Relaxed crystal structures

SrCa2CdO4 (Cmmm), relaxed in HSEsol:
{"group": "Cmmm", "cell": {"a": 6.761, "b": 9.658, "c": 3.415}, "sites": [["Sr", "2a", 0, 0, 0], ["Ca", "4f", 0.25, 0.25, 0.5], ["Cd", "2b", 0.5, 0, 0], ["O", "4h", 0.2599, 0, 0.5], ["O", "4i", 0, 0.2525, 0]]}

SrPo (Fm-3m), relaxed in r2SCAN:
{"group": "Fm-3m", "cell": {"a": 6.857}, "sites": [["Sr", "4a", 0, 0, 0], ["Po", "4b", 0.5, 0.5, 0.5]]}

SrCd3O4 (Cmmm), relaxed in r2SCAN:
{"group": "Cmmm", "cell": {"a": 6.768, "b": 9.601, "c": 3.43}, "sites": [["Sr", "2a", 0, 0, 0], ["Cd", "2b", 0.5, 0, 0], ["Cd", "4f", 0.25, 0.25, 0.5], ["O", "4h", 0.2612, 0, 0.5], ["O", "4i", 0, 0.2567, 0]]}

SrCa2CdO4 (R-3m), relaxed in r2SCAN:
{"group": "R-3m", "cell": {"a": 3.451, "c": 33.362}, "sites": [["Sr", "3a", 0, 0, 0], ["Cd", "3b", 0, 0, 0.5], ["Ca", "6c", 0, 0, 0.2459], ["O", "6c", 0, 0, 0.1267], ["O", "6c", 0, 0, 0.3796]]}
